Relaxed structures from a DFT study of Ni on Si's site at the Frank partial of interstitial type in Si (Fd-3m)

They can include metastable forms and reference structures, such as a clean host or a free molecule. Learned potentials proposed many of the starting structures, and made any amorphous part.

The defect in the dipole's cell (NiSi623, charge -2), relaxed in r2SCAN:
624
Lattice="20.0514 -20.3168 -0.0005 20.2121 20.3168 -0.0013 0 0 15.3992" pbc="T T T"
Si 25.353 -12.396 0.017
Si 18.653 -9.758 0.019
Si 14.119 -9.161 0.007
Si 20.903 -9.006 0.036
Si 14.141 -6.77 0.043
Si 25.578 6.788 0.032
Si 18.8 9.021 0.035
Si 25.586 9.181 -0.001
Si 21.049 9.772 0.014
Si 14.327 12.406 0.019
Si 25.373 -10.054 0.051
Si 27.657 -9.525 0.091
Si 27.659 -7.145 0.101
Si 20.941 -6.653 0.07
Si 29.916 -6.55 0.102
Si 23.223 -5.96 0.085
Si 16.377 -5.896 0.064
Si 29.957 -4.158 0.12
Si 23.295 -3.579 0.117
Si 16.397 -3.516 0.112
Si 25.596 -2.878 0.129
Si 11.804 -2.811 0.119
Si 18.678 -2.736 0.117
Si 21.06 2.749 0.114
Si 27.938 2.861 0.102
Si 23.342 3.527 0.099
Si 16.46 3.603 0.131
Si 23.344 5.909 0.055
Si 16.5 5.98 0.092
Si 9.777 6.559 0.125
Si 18.78 6.669 0.07
Si 12.042 7.142 0.11
Si 12.037 9.524 0.091
Si 14.321 10.061 0.053
Si 25.763 -0.454 0.204
Si 18.739 -0.364 0.179
Si 21.022 0.376 0.172
Si 14.172 2.893 0.16
Si 9.757 4.162 0.173
Si 28.108 0.387 0.301
Si 14.183 0.472 0.274
Si 11.918 -0.295 0.426
Si 31.409 1.335 1.382
Si 8.289 -1.336 1.477
Si 6 -1.135 1.604
Si 33.68 -1.13 1.653
Si 5.941 1.127 1.66
Si 33.674 1.139 1.671
Si 3.829 1.954 1.747
Si 37.776 1.975 1.744
Si 22.063 18.353 1.742
Si 19.715 -19.146 1.762
Si 17.544 -15.998 1.847
Si 6.382 -4.763 1.843
Si 8.503 -3.631 1.842
Si 35.798 -1.937 1.759
Si 22.121 16.011 1.84
Si 19.912 19.158 1.763
Si 24.11 -16.064 1.874
Si 19.741 -15.207 1.863
Si 26.44 -13.254 1.941
Si 13.087 -13.204 1.876
Si 19.749 -12.874 1.902
Si 15.264 -12.225 1.895
Si 21.985 -12.145 1.92
Si 15.28 -9.869 1.928
Si 10.813 -9.567 1.896
Si 17.508 -9.013 1.947
Si 10.861 -7.189 1.891
Si 33.319 -4.727 1.895
Si 35.614 -4.241 1.878
Si 31.219 3.619 1.852
Si 6.356 4.737 1.899
Si 33.3 4.791 1.854
Si 28.849 7.225 1.89
Si 22.199 9.031 1.941
Si 28.892 9.6 1.894
Si 24.427 9.892 1.92
Si 17.699 12.158 1.918
Si 24.43 12.25 1.887
Si 19.934 12.886 1.898
Si 26.614 13.228 1.867
Si 13.249 13.266 1.946
Si 19.926 15.218 1.859
Si 28.742 -10.442 2.02
Si 22.015 -9.809 1.957
Si 24.291 -9.179 1.977
Si 30.998 -7.489 2.015
Si 24.324 -6.814 2.008
Si 17.533 -6.651 1.984
Si 26.604 -6.195 2.027
Si 12.984 -6.029 1.971
Si 19.797 -5.875 1.998
Si 12.975 -3.592 2.034
Si 19.843 -3.51 2.034
Si 22.137 -2.78 2.04
Si 15.239 -2.735 2.044
Si 24.508 2.748 2.025
Si 19.9 3.528 2.033
Si 26.757 3.624 2.013
Si 19.926 5.893 1.997
Si 26.733 6.057 1.966
Si 13.11 6.206 2.039
Si 22.189 6.668 1.976
Si 15.391 6.827 2.013
Si 8.694 7.495 2.035
Si 15.409 9.191 1.979
Si 17.685 9.821 1.957
Si 10.955 10.448 2.017
Si 26.668 -3.785 2.053
Si 28.945 -3.126 2.081
Si 22.213 -0.403 2.077
Si 24.515 0.346 2.087
Si 17.59 0.421 2.11
Si 17.61 2.798 2.056
Si 10.792 3.154 2.133
Si 13.073 3.798 2.076
Si 15.319 -0.34 2.169
Si 28.94 -0.682 2.363
Si 10.873 0.716 2.428
Si 8.816 -0.066 3.341
Si 30.943 0.134 3.326
Si 5.018 -1.923 3.552
Si 32.565 -1.564 3.629
Si 7.136 1.595 3.584
Si 34.657 1.939 3.595
Si 20.736 -18.345 3.692
Si 2.86 -1.158 3.658
Si 36.812 -1.143 3.682
Si 2.825 1.155 3.672
Si 36.804 1.171 3.68
Si 18.901 18.358 3.697
Si 20.82 -16.002 3.784
Si 23.038 -15.266 3.802
Si 16.459 -15.228 3.781
Si 23.076 -12.951 3.842
Si 16.43 -12.905 3.816
Si 18.642 -12.098 3.832
Si 11.959 -10.23 3.821
Si 9.71 -6.536 3.805
Si 5.176 -4.212 3.759
Si 9.727 -4.146 3.791
Si 32.256 -3.854 3.821
Si 7.44 3.879 3.822
Si 29.984 4.172 3.777
Si 34.506 4.232 3.768
Si 29.993 6.558 3.803
Si 32.125 7.724 3.8
Si 27.743 10.258 3.818
Si 21.048 12.114 3.826
Si 27.784 12.621 3.798
Si 23.26 12.924 3.808
Si 16.61 12.961 3.843
Si 23.219 15.246 3.77
Si 16.636 15.275 3.802
Si 18.851 16.014 3.782
Si 25.355 -12.393 3.867
Si 25.376 -10.049 3.9
Si 18.654 -9.757 3.868
Si 27.661 -9.519 3.941
Si 14.12 -9.162 3.856
Si 20.902 -9.007 3.885
Si 14.142 -6.77 3.892
Si 20.935 -6.655 3.92
Si 23.214 -5.966 3.934
Si 16.379 -5.896 3.913
Si 27.917 2.833 3.948
Si 23.339 3.525 3.942
Si 23.341 5.91 3.904
Si 16.5 5.979 3.941
Si 18.781 6.669 3.919
Si 25.572 6.795 3.884
Si 18.8 9.021 3.884
Si 25.582 9.187 3.851
Si 12.038 9.524 3.939
Si 21.049 9.772 3.863
Si 14.323 10.055 3.905
Si 14.332 12.398 3.868
Si 27.664 -7.135 3.95
Si 29.926 -6.547 3.955
Si 29.945 -4.148 3.987
Si 23.272 -3.589 3.967
Si 16.399 -3.515 3.959
Si 25.56 -2.879 3.982
Si 11.804 -2.812 3.969
Si 18.681 -2.736 3.962
Si 18.749 -0.364 4.017
Si 21.038 0.376 3.999
Si 21.059 2.75 3.959
Si 14.172 2.892 4.009
Si 16.461 3.603 3.978
Si 9.755 4.161 4.023
Si 9.777 6.558 3.975
Si 12.042 7.141 3.96
Si 25.571 -0.454 4.082
Si 14.182 0.471 4.121
Si 27.833 0.311 4.2
Si 11.919 -0.296 4.274
Si 8.283 -1.336 5.329
Si 31.402 1.361 5.334
Si 5.993 -1.135 5.459
Si 5.931 1.127 5.516
Si 33.685 1.158 5.504
Si 19.736 -19.147 5.624
Si 35.839 -1.94 5.624
Si 33.735 -1.105 5.573
Si 3.816 1.952 5.606
Si 37.805 1.979 5.614
Si 22.066 18.352 5.596
Si 19.916 19.158 5.62
Si 24.108 -16.065 5.726
Si 17.552 -15.995 5.702
Si 19.747 -15.205 5.716
Si 13.08 -13.205 5.725
Si 15.263 -12.23 5.745
Si 10.813 -9.571 5.745
Si 10.86 -7.192 5.74
Si 6.381 -4.761 5.695
Si 33.327 -4.726 5.746
Si 35.622 -4.242 5.727
Si 8.502 -3.631 5.693
Si 31.19 3.656 5.691
Si 6.354 4.737 5.749
Si 33.307 4.786 5.703
Si 28.846 7.218 5.735
Si 28.89 9.597 5.741
Si 24.428 12.253 5.739
Si 19.936 12.886 5.749
Si 26.612 13.23 5.719
Si 19.929 15.218 5.711
Si 22.123 16.011 5.691
Si 26.439 -13.254 5.791
Si 19.752 -12.873 5.753
Si 21.986 -12.145 5.771
Si 15.276 -9.873 5.779
Si 22.014 -9.809 5.807
Si 24.289 -9.182 5.827
Si 17.505 -9.017 5.797
Si 17.527 -6.655 5.834
Si 12.983 -6.03 5.821
Si 19.791 -5.88 5.848
Si 19.924 5.892 5.846
Si 26.727 6.049 5.811
Si 22.187 6.668 5.826
Si 22.198 9.032 5.791
Si 15.411 9.188 5.83
Si 17.686 9.819 5.807
Si 24.424 9.895 5.772
Si 17.701 12.156 5.77
Si 13.253 13.263 5.793
Si 28.742 -10.442 5.869
Si 31.001 -7.491 5.868
Si 24.317 -6.817 5.857
Si 26.597 -6.198 5.877
Si 26.639 -3.789 5.904
Si 12.976 -3.593 5.883
Si 19.83 -3.516 5.885
Si 28.915 -3.144 5.948
Si 22.12 -2.786 5.894
Si 15.239 -2.736 5.892
Si 22.152 -0.408 5.946
Si 24.486 2.748 5.878
Si 17.608 2.797 5.904
Si 19.898 3.527 5.881
Si 26.745 3.609 5.862
Si 13.075 3.796 5.925
Si 13.111 6.203 5.887
Si 15.392 6.824 5.864
Si 8.693 7.494 5.884
Si 10.957 10.445 5.866
Si 15.321 -0.34 6.014
Si 24.421 0.349 5.98
Si 17.593 0.42 5.952
Si 10.794 3.153 5.982
Si 28.833 -0.702 6.218
Si 10.878 0.715 6.276
Si 8.822 -0.066 7.187
Si 30.859 0.089 7.187
Si 5.01 -1.921 7.408
Si 7.144 1.596 7.429
Si 32.525 -1.575 7.487
Si 2.849 -1.158 7.519
Si 2.813 1.155 7.537
Si 36.793 1.173 7.529
Si 34.642 1.944 7.456
Si 20.722 -18.348 7.568
Si 20.817 -16.005 7.639
Si 16.458 -15.23 7.633
Si 5.175 -4.21 7.611
Si 9.729 -4.147 7.64
Si 36.822 -1.141 7.555
Si 29.969 4.171 7.636
Si 34.502 4.236 7.625
Si 27.785 12.618 7.647
Si 23.218 15.248 7.623
Si 18.851 16.015 7.634
Si 18.909 18.359 7.559
Si 23.037 -15.267 7.654
Si 23.073 -12.953 7.694
Si 16.427 -12.907 7.668
Si 25.354 -12.396 7.717
Si 18.64 -12.1 7.682
Si 11.957 -10.232 7.672
Si 18.651 -9.759 7.719
Si 14.119 -9.164 7.707
Si 20.899 -9.011 7.735
Si 14.14 -6.772 7.743
Si 9.71 -6.537 7.655
Si 32.25 -3.869 7.67
Si 7.441 3.88 7.67
Si 29.987 6.56 7.653
Si 25.57 6.791 7.732
Si 32.123 7.721 7.654
Si 18.8 9.021 7.736
Si 25.583 9.184 7.698
Si 21.048 9.772 7.715
Si 27.744 10.254 7.667
Si 21.046 12.114 7.679
Si 14.333 12.401 7.719
Si 23.258 12.926 7.661
Si 16.612 12.962 7.694
Si 16.636 15.277 7.656
Si 25.374 -10.052 7.75
Si 27.659 -9.523 7.79
Si 27.658 -7.14 7.8
Si 20.93 -6.659 7.77
Si 29.921 -6.558 7.807
Si 23.209 -5.971 7.786
Si 16.375 -5.898 7.763
Si 29.937 -4.16 7.842
Si 23.257 -3.594 7.819
Si 16.393 -3.518 7.811
Si 25.542 -2.886 7.838
Si 11.806 -2.812 7.818
Si 18.674 -2.738 7.815
Si 21.048 2.749 7.812
Si 27.901 2.825 7.8
Si 23.327 3.529 7.797
Si 16.462 3.601 7.83
Si 23.337 5.911 7.755
Si 16.501 5.977 7.792
Si 9.778 6.557 7.824
Si 18.781 6.668 7.77
Si 12.044 7.138 7.807
Si 12.04 9.518 7.786
Si 14.323 10.057 7.753
Si 25.533 -0.462 7.938
Si 18.725 -0.366 7.875
Si 21 0.376 7.865
Si 14.174 2.892 7.859
Si 9.757 4.161 7.872
Si 14.188 0.471 7.971
Si 11.923 -0.296 8.123
Si 27.793 0.298 8.073
Si 8.292 -1.337 9.175
Si 31.362 1.353 9.182
Si 6.003 -1.134 9.304
Si 33.689 -1.105 9.443
Si 5.946 1.127 9.362
Si 33.645 1.157 9.354
Si 19.688 -19.146 9.492
Si 6.383 -4.763 9.543
Si 8.504 -3.631 9.541
Si 35.803 -1.935 9.479
Si 3.834 1.954 9.451
Si 37.739 1.97 9.497
Si 31.182 3.651 9.541
Si 22.118 16.012 9.544
Si 22.049 18.355 9.458
Si 19.894 19.158 9.494
Si 24.111 -16.064 9.575
Si 17.539 -16.002 9.559
Si 19.738 -15.211 9.568
Si 26.44 -13.255 9.641
Si 13.077 -13.211 9.579
Si 19.745 -12.878 9.605
Si 15.258 -12.234 9.597
Si 21.98 -12.15 9.621
Si 15.274 -9.876 9.63
Si 10.812 -9.572 9.596
Si 17.502 -9.02 9.647
Si 10.86 -7.193 9.59
Si 33.323 -4.727 9.603
Si 35.615 -4.24 9.577
Si 6.357 4.737 9.599
Si 33.3 4.78 9.56
Si 28.846 7.213 9.591
Si 22.198 9.031 9.642
Si 28.891 9.593 9.591
Si 24.426 9.893 9.621
Si 17.698 12.158 9.625
Si 24.429 12.251 9.587
Si 19.933 12.887 9.602
Si 26.614 13.229 9.567
Si 13.25 13.262 9.643
Si 19.924 15.22 9.565
Si 28.742 -10.446 9.718
Si 22.009 -9.814 9.658
Si 24.285 -9.186 9.677
Si 31.003 -7.507 9.713
Si 24.312 -6.823 9.707
Si 17.525 -6.657 9.685
Si 26.592 -6.206 9.728
Si 12.983 -6.031 9.671
Si 19.787 -5.883 9.699
Si 12.976 -3.594 9.734
Si 19.825 -3.519 9.737
Si 22.113 -2.79 9.749
Si 15.239 -2.736 9.745
Si 24.478 2.746 9.729
Si 19.898 3.527 9.737
Si 26.736 3.609 9.718
Si 19.924 5.892 9.699
Si 26.724 6.047 9.66
Si 13.111 6.204 9.737
Si 22.188 6.667 9.679
Si 15.392 6.826 9.714
Si 8.694 7.492 9.733
Si 15.41 9.19 9.681
Si 17.685 9.821 9.658
Si 10.958 10.435 9.712
Si 26.634 -3.798 9.753
Si 28.91 -3.152 9.796
Si 22.136 -0.411 9.798
Si 24.397 0.347 9.836
Si 17.591 0.42 9.815
Si 17.608 2.797 9.758
Si 10.794 3.153 9.832
Si 13.075 3.797 9.775
Si 15.32 -0.34 9.871
Si 28.833 -0.707 10.058
Si 10.879 0.715 10.125
Si 8.823 -0.068 11.037
Si 30.822 0.136 11.075
Si 5.024 -1.924 11.252
Si 7.148 1.595 11.281
Si 20.741 -18.346 11.399
Si 32.477 -1.558 11.371
Si 2.868 -1.158 11.361
Si 36.748 -1.145 11.436
Si 2.829 1.155 11.374
Si 36.686 1.169 11.41
Si 34.495 1.903 11.381
Si 18.854 18.363 11.422
Si 20.82 -16.004 11.487
Si 23.038 -15.267 11.503
Si 16.437 -15.244 11.486
Si 23.073 -12.954 11.543
Si 16.415 -12.919 11.521
Si 18.63 -12.108 11.533
Si 11.958 -10.234 11.522
Si 9.71 -6.537 11.504
Si 5.177 -4.213 11.46
Si 9.729 -4.147 11.489
Si 32.242 -3.862 11.519
Si 7.443 3.88 11.52
Si 29.965 4.157 11.492
Si 34.476 4.209 11.489
Si 29.99 6.547 11.505
Si 32.12 7.718 11.507
Si 25.584 9.184 11.547
Si 27.745 10.254 11.517
Si 21.048 12.113 11.528
Si 27.785 12.618 11.496
Si 23.261 12.923 11.509
Si 16.604 12.966 11.546
Si 23.22 15.245 11.471
Si 16.626 15.283 11.512
Si 18.841 16.017 11.486
Si 25.353 -12.397 11.567
Si 25.372 -10.055 11.6
Si 18.646 -9.765 11.569
Si 27.657 -9.528 11.639
Si 14.118 -9.165 11.558
Si 20.895 -9.015 11.586
Si 27.658 -7.149 11.648
Si 14.141 -6.772 11.593
Si 20.927 -6.664 11.621
Si 29.924 -6.581 11.646
Si 23.206 -5.977 11.636
Si 16.376 -5.898 11.615
Si 27.899 2.817 11.645
Si 23.341 5.91 11.608
Si 16.5 5.979 11.642
Si 18.781 6.669 11.621
Si 25.572 6.793 11.583
Si 18.8 9.021 11.585
Si 12.038 9.52 11.639
Si 21.049 9.772 11.564
Si 14.321 10.059 11.603
Si 14.326 12.404 11.575
Si 29.94 -4.198 11.672
Si 23.257 -3.601 11.67
Si 16.396 -3.517 11.663
Si 25.542 -2.899 11.689
Si 11.805 -2.812 11.669
Si 18.677 -2.737 11.669
Si 18.738 -0.365 11.734
Si 21.022 0.376 11.733
Si 21.056 2.75 11.666
Si 14.172 2.893 11.71
Si 23.336 3.526 11.656
Si 16.461 3.603 11.681
Si 9.757 4.162 11.722
Si 9.778 6.558 11.674
Si 12.043 7.139 11.659
Si 25.52 -0.48 11.775
Si 14.184 0.472 11.823
Si 27.763 0.285 11.896
Si 11.921 -0.296 11.974
Si 8.292 -1.337 13.026
Si 6.004 -1.135 13.154
Si 5.944 1.126 13.211
Si 19.716 -19.148 13.313
Si 33.423 1.119 13.281
Si 31.071 1.21 13.26
Si 3.832 1.954 13.298
Si 37.776 1.971 13.303
Si 22.066 18.351 13.291
Si 19.917 19.158 13.318
Si 24.111 -16.064 13.424
Si 17.543 -16.002 13.402
Si 19.739 -15.209 13.414
Si 13.067 -13.226 13.431
Si 15.249 -12.239 13.447
Si 10.814 -9.568 13.445
Si 10.861 -7.191 13.439
Si 6.383 -4.764 13.393
Si 35.599 -4.231 13.43
Si 8.504 -3.632 13.391
Si 35.693 -1.916 13.36
Si 33.535 -1.137 13.404
Si 31.148 3.576 13.396
Si 6.357 4.737 13.449
Si 33.262 4.759 13.41
Si 28.853 7.217 13.44
Si 28.894 9.595 13.44
Si 24.43 12.249 13.437
Si 19.934 12.886 13.448
Si 26.614 13.227 13.417
Si 19.925 15.219 13.411
Si 22.12 16.009 13.39
Si 26.44 -13.255 13.491
Si 19.747 -12.877 13.452
Si 21.982 -12.148 13.47
Si 15.273 -9.879 13.48
Si 22.011 -9.813 13.507
Si 24.286 -9.186 13.527
Si 17.502 -9.019 13.497
Si 17.528 -6.656 13.535
Si 12.983 -6.028 13.521
Si 33.308 -4.714 13.465
Si 19.925 5.893 13.548
Si 26.735 6.051 13.506
Si 22.189 6.668 13.529
Si 22.199 9.032 13.492
Si 15.409 9.191 13.53
Si 17.684 9.821 13.507
Si 24.427 9.892 13.471
Si 17.699 12.157 13.47
Si 13.24 13.274 13.496
Si 28.741 -10.445 13.569
Si 30.995 -7.499 13.572
Si 24.318 -6.823 13.556
Si 26.598 -6.208 13.576
Si 19.792 -5.88 13.55
Si 26.66 -3.804 13.595
Si 12.976 -3.592 13.583
Si 19.836 -3.514 13.589
Si 28.937 -3.158 13.594
Si 22.129 -2.784 13.602
Si 15.238 -2.735 13.595
Si 24.505 2.743 13.583
Si 17.609 2.798 13.608
Si 19.899 3.528 13.587
Si 26.758 3.617 13.569
Si 13.074 3.798 13.626
Si 13.111 6.206 13.588
Si 15.391 6.827 13.564
Si 8.693 7.493 13.584
Si 10.955 10.441 13.566
Si 29.01 -0.718 13.72
Si 22.186 -0.407 13.665
Si 15.318 -0.34 13.72
Si 24.474 0.341 13.714
Si 17.589 0.421 13.664
Si 10.794 3.154 13.682
Si 10.877 0.717 13.976
Si 8.822 -0.067 14.888
Si 5.02 -1.923 15.101
Ni 30.496 0.095 15.105
Si 7.146 1.596 15.13
Si 34.588 1.917 15.133
Si 20.735 -18.346 15.241
Si 2.862 -1.159 15.207
Si 36.804 -1.146 15.235
Si 2.824 1.155 15.221
Si 36.755 1.169 15.208
Si 18.895 18.357 15.241
Si 20.819 -16.004 15.334
Si 16.441 -15.236 15.328
Si 5.177 -4.212 15.308
Si 9.728 -4.147 15.34
Si 32.18 -1.474 15.291
Si 34.486 4.214 15.317
Si 27.786 12.617 15.346
Si 23.22 15.245 15.32
Si 18.844 16.014 15.331
Si 23.037 -15.267 15.352
Si 23.073 -12.953 15.392
Si 16.423 -12.912 15.365
Si 18.636 -12.101 15.38
Si 11.959 -10.228 15.372
Si 9.71 -6.537 15.354
Si 32.261 -3.811 15.387
Si 7.442 3.88 15.37
Si 29.996 4.19 15.355
Si 29.997 6.564 15.36
Si 32.123 7.729 15.357
Si 27.746 10.253 15.366
Si 21.047 12.114 15.376
Si 23.261 12.923 15.358
Si 16.607 12.965 15.391
Si 16.626 15.28 15.352
